Relaxed structures from a DFT study of interstitial F at the threading mixed (a+c) dislocation in GaN (P63mc)

They can include metastable forms and reference structures, such as a clean host or a free molecule. Learned potentials proposed many of the starting structures, and made any amorphous part.

The host after the guest has left (336 Ga and 336 N atoms), relaxed in r2SCAN:
672
Lattice="19.2073 -19.3712 2.4399 18.9034 19.3712 -3.2153 0 0 10.3674" pbc="T T T"
N 21.723 9.219 -1.784
N 17 11.968 -1.837
N 20.196 11.98 -1.751
N 23.353 12.002 -1.802
N 15.579 14.8 -1.758
N 18.774 14.758 -1.642
N 21.946 14.766 -1.635
Ga 28.038 7.47 -1.55
Ga 13.714 10.123 -1.496
Ga 15.31 7.274 -1.357
Ga 26.455 10.178 -1.396
N 20.637 17.538 -1.43
N 17.464 17.557 -1.443
Ga 15.393 12.917 -1.267
Ga 26.617 4.733 -1.182
Ga 24.913 7.438 -1.231
Ga 16.918 10.1 -1.249
Ga 23.308 10.168 -1.192
Ga 24.95 12.926 -1.196
Ga 18.557 7.344 -1.135
Ga 21.76 7.395 -1.097
Ga 20.129 10.132 -1.145
Ga 18.603 12.892 -1.111
Ga 21.792 12.912 -1.089
Ga 23.504 4.665 -0.967
Ga 17.195 15.68 -0.981
Ga 28.643 2.078 -0.859
Ga 20.336 4.614 -0.923
Ga 20.384 15.673 -0.932
Ga 35.298 0.952 -0.666
Ga 32.072 1.164 -0.679
Ga 22.303 1.875 -0.654
Ga 25.448 1.954 -0.733
Ga 19.079 18.444 -0.718
Ga 19.146 1.824 -0.63
N 32.591 4.819 -0.445
Ga 24.258 -0.866 -0.348
N 7.077 4.644 -0.268
Ga 34.141 3.739 -0.173
Ga 12.855 0.538 -0.126
N 10.357 4.574 -0.094
Ga 9.884 0.845 0.033
Ga 3.56 0.922 0.048
Ga 6.73 0.917 0.04
N 8.863 7.395 -0.033
Ga 26.278 -3.607 0.068
N 29.519 4.841 0.197
N 10.532 10.193 0.157
Ga 16.806 -3.796 0.31
Ga 5.438 3.698 0.268
Ga 8.653 3.666 0.343
N 12.125 7.313 0.256
Ga 28.066 -6.332 0.434
N 31.642 -4.537 0.357
Ga 29.884 -3.629 0.393
N 13.734 4.397 0.429
N 27.971 7.496 0.391
Ga 7.209 6.471 0.473
N 13.739 10.151 0.477
N 26.407 10.2 0.549
Ga 11.931 3.574 0.572
Ga 31.178 4.181 0.576
N 15.338 7.269 0.615
N 12.215 -4.763 0.712
Ga 10.429 6.411 0.668
N 24.889 7.43 0.715
N 16.93 10.11 0.716
N 15.392 12.942 0.699
Ga 15.41 -6.584 0.819
N 26.583 4.704 0.762
Ga 29.596 6.641 0.833
N 18.572 7.326 0.827
N 20.124 10.136 0.812
N 23.283 10.176 0.758
N 18.587 12.912 0.848
N 24.902 12.958 0.753
Ga 31.384 -6.383 0.873
N 30.379 -1.535 0.937
N 17.131 4.499 0.93
N 21.761 7.38 0.856
Ga 12.091 9.194 0.917
N 21.761 12.934 0.864
N 33.502 -1.723 0.97
N 20.363 4.581 1.036
N 23.52 4.63 0.984
Ga 13.679 6.283 1.046
Ga 28.019 9.295 1.029
N 17.143 15.714 0.979
N 20.336 15.706 1.024
N 28.714 2.015 1.106
Ga 13.717 12.03 1.149
N 7.561 -7.373 1.217
Ga 13.858 -4.056 1.174
N 25.518 1.881 1.222
Ga 15.292 9.16 1.223
N 19.03 18.486 1.237
Ga 12.287 -6.575 1.316
N 9.236 -4.656 1.254
Ga 33.183 -3.621 1.29
N 35.322 0.993 1.293
N 32.1 1.173 1.278
N 19.175 1.78 1.329
N 22.343 1.837 1.304
Ga 28.173 3.842 1.331
Ga 26.499 6.547 1.272
Ga 24.883 9.261 1.319
N 16.016 1.639 1.352
Ga 16.96 6.393 1.414
Ga 18.523 9.194 1.415
Ga 21.725 9.23 1.447
Ga 16.954 11.971 1.381
Ga 23.35 12.001 1.432
Ga 15.459 14.781 1.44
Ga 10.7 -9.228 1.47
N 6.173 -4.597 1.487
N 27.463 -0.878 1.488
Ga 20.195 6.45 1.542
Ga 23.372 6.488 1.495
Ga 20.172 11.978 1.476
N 11.208 -1.978 1.558
N 24.273 -0.92 1.606
Ga 15.593 3.513 1.582
Ga 25.133 3.741 1.638
Ga 18.716 14.743 1.577
Ga 21.914 14.752 1.594
N 8.063 -1.84 1.679
N 14.772 -1.362 1.701
N 17.915 -1.056 1.718
N 21.099 -0.963 1.654
Ga 35.117 -0.897 1.718
Ga 31.954 -0.767 1.713
Ga 18.81 3.651 1.738
Ga 21.997 3.702 1.747
Ga 9.174 -6.494 1.762
Ga 10.841 -3.816 1.839
N 4.901 -1.823 1.757
N 12.837 0.573 1.804
N 34.096 3.789 1.764
Ga 17.408 17.525 1.776
Ga 20.596 17.515 1.795
Ga 27.204 1.021 1.898
N 19.889 -3.748 2.019
N 23.053 -3.707 1.951
N 26.286 -3.676 2.03
N 3.586 0.948 2.004
N 6.755 0.947 1.996
N 9.898 0.889 1.985
Ga 23.984 0.958 2.01
N 23.061 -14.724 2.125
Ga 7.777 -3.7 2.126
Ga 17.675 0.832 2.099
Ga 20.815 0.913 2.064
Ga 30.465 1.887 2.063
Ga 33.782 1.913 2.057
N 19.885 -14.727 2.178
N 21.634 -6.484 2.195
N 24.831 -6.452 2.201
N 16.784 -3.88 2.247
Ga 14.66 0.58 2.248
N 5.463 3.725 2.226
N 21.626 -11.981 2.269
N 24.826 -11.967 2.268
N 23.274 -9.22 2.276
Ga 4.644 -3.684 2.251
Ga 25.917 -1.779 2.325
Ga 29.041 -1.848 2.291
N 8.682 3.705 2.306
N 16.759 -14.677 2.353
N 18.467 -11.977 2.414
N 20.096 -9.248 2.356
N 26.49 -9.203 2.358
N 18.485 -6.536 2.366
N 28.062 -6.44 2.402
N 29.608 -3.777 2.362
Ga 19.568 -1.881 2.433
Ga 22.737 -1.833 2.372
Ga 12.885 -1.396 2.402
Ga 9.71 -0.998 2.382
Ga 6.523 -0.924 2.449
N 31.035 3.779 2.402
N 7.232 6.495 2.434
Ga 19.59 -18.456 2.511
Ga 16.401 -2.033 2.527
Ga 3.347 -0.92 2.487
N 11.959 3.601 2.529
N 16.946 -9.252 2.601
N 10.463 6.435 2.635
Ga 21.464 -15.687 2.717
N 15.344 -11.924 2.715
Ga 21.507 -4.617 2.692
Ga 24.691 -4.571 2.687
Ga 11.565 1.702 2.719
Ga 2.029 1.844 2.725
Ga 8.383 1.823 2.73
Ga 5.206 1.854 2.712
Ga 18.319 -15.691 2.812
N 15.351 -6.557 2.757
N 31.367 -6.358 2.838
Ga 32.678 4.655 2.812
N 29.544 6.556 2.77
Ga 20.057 -12.926 2.929
Ga 23.219 -12.908 2.858
Ga 21.7 -10.153 2.941
Ga 24.876 -10.126 2.934
Ga 20.097 -7.41 2.949
Ga 23.248 -7.364 2.86
Ga 26.444 -7.339 2.949
Ga 18.401 -4.681 2.852
Ga 27.959 -4.561 2.898
N 12.119 9.201 2.891
N 13.796 -9.232 2.985
N 13.739 -3.776 2.992
Ga 7.095 4.619 2.954
N 13.735 6.298 3.023
N 27.975 9.259 2.97
Ga 16.93 -12.904 3.147
Ga 18.554 -10.17 3.104
Ga 28.089 -10.116 3.079
Ga 10.359 4.535 3.118
N 13.728 12.07 3.119
N 12.208 -11.882 3.159
Ga 16.979 -7.437 3.222
Ga 29.693 -7.297 3.228
N 26.447 6.504 3.215
Ga 8.851 7.387 3.185
N 15.316 9.169 3.194
N 12.224 -6.52 3.256
Ga 15.329 -4.718 3.318
N 33.103 -3.583 3.253
N 28.083 3.755 3.275
N 24.858 9.244 3.265
N 16.973 11.988 3.347
Ga 15.423 -10.136 3.421
N 10.642 -9.195 3.412
Ga 31.304 -4.445 3.432
N 16.982 6.378 3.379
N 23.337 6.459 3.444
N 18.536 9.192 3.375
N 21.719 9.22 3.4
Ga 10.496 10.205 3.375
N 20.186 11.986 3.432
N 23.349 12.003 3.382
N 15.492 14.832 3.409
N 15.538 3.52 3.524
Ga 29.66 4.778 3.458
N 20.183 6.428 3.498
Ga 12.082 7.301 3.465
N 18.745 14.766 3.537
N 21.936 14.768 3.548
Ga 13.844 -12.776 3.55
N 25.057 3.699 3.581
Ga 28.037 7.468 3.637
Ga 13.85 -7.438 3.651
N 9.113 -6.453 3.706
N 35.071 -0.842 3.675
N 31.992 -0.637 3.68
N 18.766 3.621 3.696
N 21.941 3.66 3.699
Ga 13.764 4.419 3.661
Ga 13.689 10.162 3.683
N 17.44 17.567 3.736
Ga 12.272 -10.093 3.836
N 10.745 -3.734 3.774
N 27.055 0.998 3.847
Ga 15.302 7.288 3.825
Ga 26.455 10.176 3.789
N 20.627 17.539 3.752
N 30.268 1.376 3.889
Ga 16.907 10.114 3.932
Ga 15.361 12.943 3.918
Ga 12.361 -4.72 3.958
N 17.62 0.789 4.048
N 20.746 0.862 4.017
N 23.889 0.904 3.963
N 33.805 2.05 4.008
Ga 26.605 4.734 4.006
Ga 18.552 7.349 4.047
Ga 24.911 7.438 3.953
Ga 20.125 10.135 4.038
Ga 23.306 10.168 3.991
Ga 24.948 12.926 3.987
Ga 10.717 -7.405 4.107
N 7.709 -3.651 4.072
Ga 17.084 4.554 4.142
Ga 21.758 7.396 4.085
Ga 18.591 12.898 4.073
Ga 21.787 12.913 4.094
N 4.588 -3.644 4.202
Ga 33.405 -1.772 4.158
N 28.9 -1.739 4.233
N 14.619 0.551 4.182
Ga 23.498 4.662 4.214
Ga 17.17 15.693 4.198
Ga 20.373 15.674 4.25
N 22.656 -1.888 4.325
N 25.8 -1.838 4.282
N 12.83 -1.326 4.338
N 9.651 -0.947 4.342
Ga 28.555 2.099 4.326
Ga 20.331 4.616 4.26
N 19.504 -1.939 4.388
N 3.294 -0.879 4.442
N 6.465 -0.878 4.405
Ga 25.434 1.937 4.424
N 19.613 -18.426 4.468
Ga 7.583 -7.372 4.459
Ga 9.262 -4.682 4.498
N 16.393 -2.114 4.478
Ga 35.31 0.947 4.519
Ga 32.193 1.186 4.501
Ga 22.291 1.874 4.528
Ga 19.072 18.448 4.465
N 21.448 -4.663 4.644
N 24.644 -4.611 4.645
Ga 30.256 -0.507 4.575
Ga 15.988 1.715 4.573
Ga 19.138 1.826 4.552
N 21.482 -15.662 4.671
Ga 6.161 -4.613 4.723
Ga 27.299 -0.756 4.741
N 11.502 1.784 4.677
N 1.984 1.886 4.68
N 5.163 1.895 4.668
N 8.344 1.871 4.687
N 32.548 4.763 4.741
N 18.32 -15.66 4.763
N 23.23 -12.888 4.813
N 23.23 -7.381 4.816
N 18.32 -4.742 4.798
Ga 11.153 -2.067 4.791
Ga 24.203 -0.876 4.832
N 20.048 -12.91 4.88
N 21.687 -10.151 4.892
N 24.887 -10.114 4.894
N 20.052 -7.433 4.897
N 26.46 -7.327 4.918
N 27.925 -4.518 4.877
Ga 8.029 -1.875 4.905
Ga 14.74 -1.281 4.937
Ga 17.885 -0.995 4.94
Ga 21.054 -0.922 4.879
N 7.077 4.649 4.917
N 28.114 -10.104 5.047
Ga 4.867 -1.846 4.985
Ga 34.141 3.742 5.024
N 16.892 -12.894 5.091
N 18.517 -10.175 5.05
Ga 12.853 0.539 5.058
N 10.355 4.579 5.09
Ga 18.061 -17.528 5.217
N 16.908 -7.475 5.165
N 29.717 -7.277 5.206
Ga 23.01 -3.671 5.176
Ga 26.202 -3.611 5.223
Ga 9.882 0.846 5.217
Ga 3.559 0.922 5.231
Ga 6.729 0.918 5.224
N 8.866 7.41 5.153
N 15.211 -4.812 5.256
Ga 19.866 -3.71 5.251
N 10.538 10.235 5.348
Ga 19.933 -14.767 5.411
Ga 23.095 -14.751 5.354
N 15.359 -10.171 5.363
Ga 21.629 -6.461 5.428
Ga 24.808 -6.421 5.43
N 31.259 -4.35 5.443
N 29.542 4.823 5.386
N 12.123 7.324 5.44
N 13.754 -12.869 5.49
Ga 21.654 -11.994 5.502
Ga 24.837 -11.972 5.494
Ga 23.279 -9.211 5.505
Ga 16.8 -3.798 5.494
Ga 29.468 -3.475 5.541
Ga 5.438 3.7 5.451
Ga 8.652 3.669 5.526
Ga 16.819 -14.751 5.584
Ga 20.119 -9.246 5.592
Ga 26.481 -9.18 5.581
N 13.775 -7.477 5.591
Ga 18.502 -6.512 5.607
Ga 28.032 -6.357 5.627
N 13.73 4.402 5.61
N 27.978 7.49 5.574
Ga 18.512 -12.006 5.651
Ga 7.212 6.478 5.657
N 13.741 10.162 5.653
N 26.41 10.198 5.732
N 12.21 -10.133 5.775
Ga 16.987 -9.274 5.844
Ga 11.929 3.577 5.756
Ga 31.17 4.084 5.839
N 15.335 7.272 5.796
N 12.213 -4.765 5.896
N 26.577 4.72 5.945
Ga 10.43 6.417 5.852
N 24.887 7.436 5.898
N 16.933 10.108 5.897
N 23.283 10.177 5.941
N 15.417 12.946 5.884
N 24.905 12.957 5.936
Ga 15.396 -11.987 5.96
N 10.653 -7.428 6.046
Ga 15.407 -6.587 6.003
Ga 31.29 -6.273 6.01
Ga 29.604 6.627 6.019
N 18.57 7.326 6.01
N 21.756 7.385 6.038
N 20.124 10.135 5.994
N 18.598 12.912 6.032
N 21.766 12.934 6.047
N 33.443 -1.665 6.127
N 17.126 4.5 6.112
Ga 12.093 9.208 6.1
Ga 13.851 -9.268 6.229
N 20.355 4.584 6.219
N 23.501 4.647 6.163
Ga 13.678 6.287 6.229
Ga 28.023 9.291 6.213
N 17.211 15.722 6.157
N 20.359 15.708 6.205
N 28.616 2.05 6.258
Ga 13.74 12.031 6.322
Ga 12.276 -11.928 6.402
N 7.559 -7.375 6.401
N 9.234 -4.657 6.438
Ga 13.856 -4.058 6.359
N 32.216 1.337 6.425
N 25.44 1.934 6.381
Ga 15.294 9.16 6.404
N 19.052 18.492 6.419
Ga 12.286 -6.577 6.5
Ga 33.141 -3.538 6.481
N 30.248 -0.476 6.49
N 35.326 1.023 6.483
N 16.01 1.64 6.535
N 19.163 1.782 6.511
N 22.316 1.846 6.485
Ga 28.178 3.873 6.528
Ga 26.498 6.558 6.457
Ga 24.884 9.264 6.503
Ga 16.958 6.394 6.597
Ga 18.525 9.192 6.598
Ga 21.725 9.232 6.631
Ga 16.969 11.962 6.565
Ga 23.353 12 6.616
Ga 15.572 14.774 6.643
Ga 10.7 -9.231 6.655
N 6.169 -4.598 6.671
N 11.206 -1.979 6.741
N 27.199 -0.698 6.665
Ga 20.192 6.452 6.725
Ga 23.366 6.499 6.679
Ga 20.179 11.975 6.659
N 21.071 -0.96 6.837
N 24.203 -0.902 6.789
Ga 15.593 3.513 6.768
Ga 25.11 3.777 6.819
Ga 18.756 14.74 6.764
Ga 21.928 14.751 6.779
Ga 9.173 -6.495 6.946
N 4.897 -1.824 6.941
N 8.061 -1.841 6.862
N 14.767 -1.364 6.884
N 17.903 -1.057 6.902
Ga 35.114 -0.867 6.9
Ga 18.805 3.653 6.921
Ga 21.987 3.709 6.931
Ga 10.839 -3.817 7.022
Ga 32.069 -0.6 6.984
N 12.835 0.571 6.988
N 34.126 3.847 6.961
Ga 17.444 17.53 6.964
Ga 20.611 17.516 6.98
N 23.023 -3.702 7.133
Ga 27.082 1.162 7.106
Ga 30.346 1.505 7.119
N 18.021 -17.474 7.173
N 19.876 -3.749 7.202
N 26.197 -3.631 7.183
N 3.586 0.948 7.187
N 6.754 0.947 7.179
N 9.896 0.888 7.169
Ga 20.798 0.916 7.249
Ga 23.948 0.975 7.195
N 23.061 -14.722 7.309
Ga 7.775 -3.701 7.309
Ga 17.668 0.831 7.283
Ga 33.808 1.992 7.29
N 19.883 -14.728 7.361
N 21.631 -6.486 7.38
N 24.831 -6.439 7.389
N 16.778 -3.882 7.432
Ga 4.64 -3.684 7.434
Ga 14.657 0.58 7.432
N 5.465 3.725 7.41
N 16.751 -14.682 7.53
N 21.626 -11.98 7.453
N 24.83 -11.957 7.453
N 20.095 -9.251 7.539
N 23.276 -9.217 7.46
N 26.502 -9.173 7.545
N 29.194 -3.205 7.539
Ga 25.828 -1.751 7.53
Ga 28.817 -1.296 7.451
N 8.682 3.704 7.489
N 18.463 -11.981 7.596
N 18.481 -6.54 7.55
N 28.085 -6.333 7.593
Ga 19.553 -1.882 7.619
Ga 22.7 -1.829 7.56
Ga 12.883 -1.397 7.586
Ga 9.709 -0.998 7.566
Ga 6.521 -0.924 7.632
N 7.235 6.496 7.617
Ga 19.59 -18.459 7.695
Ga 16.395 -2.035 7.712
Ga 3.344 -0.92 7.67
N 11.959 3.598 7.712
N 31.057 3.8 7.652
N 16.94 -9.261 7.785
N 10.464 6.433 7.819
Ga 21.464 -15.686 7.9
N 15.33 -11.944 7.9
N 15.349 -6.56 7.941
Ga 21.492 -4.619 7.877
Ga 24.656 -4.56 7.874
Ga 11.564 1.701 7.902
Ga 2.031 1.845 7.909
Ga 8.383 1.822 7.913
Ga 5.206 1.854 7.896
Ga 18.317 -15.691 7.995
Ga 23.222 -12.904 8.041
Ga 23.251 -7.362 8.045
N 31.405 -6.281 7.993
Ga 18.394 -4.685 8.037
Ga 32.672 4.698 7.99
N 29.544 6.569 7.954
Ga 20.056 -12.926 8.113
Ga 21.702 -10.152 8.124
Ga 24.885 -10.112 8.118
Ga 20.096 -7.413 8.133
Ga 26.466 -7.3 8.135
Ga 27.84 -4.444 8.104
Ga 7.096 4.619 8.137
N 12.129 9.192 8.073
N 13.793 -9.237 8.169
N 13.738 -3.779 8.177
N 13.739 6.292 8.207
N 27.975 9.263 8.153
Ga 16.928 -12.907 8.329
N 12.205 -11.888 8.34
Ga 18.553 -10.173 8.287
Ga 28.098 -10.095 8.265
Ga 10.359 4.533 8.301
N 13.791 11.996 8.296
Ga 16.976 -7.444 8.406
Ga 29.723 -7.233 8.416
N 12.225 -6.522 8.439
N 33.306 -3.546 8.432
N 26.448 6.508 8.4
Ga 8.854 7.387 8.367
N 15.335 9.143 8.376
N 24.859 9.245 8.449
Ga 15.327 -4.722 8.503
N 28.09 3.762 8.464
Ga 15.416 -10.149 8.604
N 10.644 -9.198 8.596
N 30.25 -3.11 8.592
Ga 29.676 4.771 8.618
N 16.99 6.369 8.563
N 23.338 6.462 8.628
Ga 12.084 7.294 8.648
N 18.545 9.184 8.559
Ga 10.505 10.201 8.552
Ga 13.825 -12.811 8.729
N 15.542 3.518 8.71
N 20.187 6.425 8.682
Ga 13.849 -7.442 8.835
Ga 31.628 -4.454 8.776
N 25.058 3.711 8.766
Ga 13.767 4.415 8.846
N 9.115 -6.455 8.889
N 35.122 -0.827 8.852
N 32.102 -0.621 8.893
N 18.771 3.618 8.88
N 21.946 3.662 8.885
Ga 12.273 -10.101 9.021
N 10.746 -3.735 8.957
N 30.28 1.333 9.02
Ga 12.36 -4.722 9.142
N 27.07 1.069 9.065
N 17.626 0.789 9.233
N 20.757 0.864 9.203
N 23.911 0.916 9.152
N 33.759 2.041 9.246
Ga 10.718 -7.408 9.29
N 7.713 -3.652 9.255
Ga 17.089 4.549 9.327
N 4.597 -3.644 9.385
Ga 33.493 -1.766 9.38
N 14.622 0.55 9.365
N 22.696 -1.876 9.517
N 25.899 -1.803 9.489
N 12.833 -1.327 9.522
Ga 30.273 -1.051 9.462
N 9.653 -0.948 9.525
Ga 7.586 -7.374 9.642
N 19.52 -1.934 9.575
N 3.304 -0.878 9.624
N 6.469 -0.878 9.588
N 19.614 -18.422 9.652
Ga 9.265 -4.683 9.681
N 16.4 -2.111 9.663
N 21.465 -4.653 9.83
N 24.684 -4.585 9.838
Ga 15.993 1.713 9.758
N 18.329 -15.65 9.945
N 21.486 -15.66 9.854
Ga 6.167 -4.614 9.907
Ga 27.463 -0.727 9.855
N 11.504 1.782 9.861
N 1.985 1.887 9.864
N 5.164 1.894 9.851
N 8.346 1.869 9.87
N 23.234 -12.886 9.996
N 23.243 -7.371 10
N 18.329 -4.737 9.982
Ga 11.156 -2.068 9.974
N 20.055 -12.904 10.063
N 21.694 -10.146 10.076
N 24.895 -10.108 10.076
N 20.06 -7.426 10.081
N 26.485 -7.312 10.097
N 28.006 -4.47 10.062
Ga 8.032 -1.876 10.089
Ga 14.745 -1.281 10.122
Ga 17.895 -0.994 10.124
Ga 21.076 -0.921 10.065
N 18.524 -10.165 10.233
N 28.121 -10.102 10.23
Ga 4.873 -1.847 10.169
N 16.907 -12.872 10.273
N 16.914 -7.468 10.348
Ga 18.068 -17.517 10.403
N 29.76 -7.27 10.388
N 15.215 -4.809 10.44
Ga 19.877 -3.706 10.435
Ga 23.034 -3.664 10.363
Ga 23.098 -14.749 10.537
N 15.367 -10.155 10.545
Ga 19.94 -14.762 10.594
Ga 21.638 -6.455 10.611
Ga 24.827 -6.41 10.61
N 13.768 -12.83 10.667
Ga 21.659 -11.989 10.685
Ga 24.841 -11.969 10.677
Ga 23.286 -9.205 10.688
Ga 16.843 -14.722 10.776
Ga 18.523 -11.994 10.835
Ga 20.126 -9.239 10.775
Ga 26.489 -9.172 10.763
N 13.777 -7.472 10.775
Ga 18.508 -6.507 10.79
N 12.212 -10.124 10.96
Ga 16.994 -9.265 11.026
Ga 15.405 -11.969 11.139
N 10.654 -7.425 11.229
Ga 13.854 -9.263 11.412
Ga 12.278 -11.921 11.583
N 18.018 -17.468 12.359
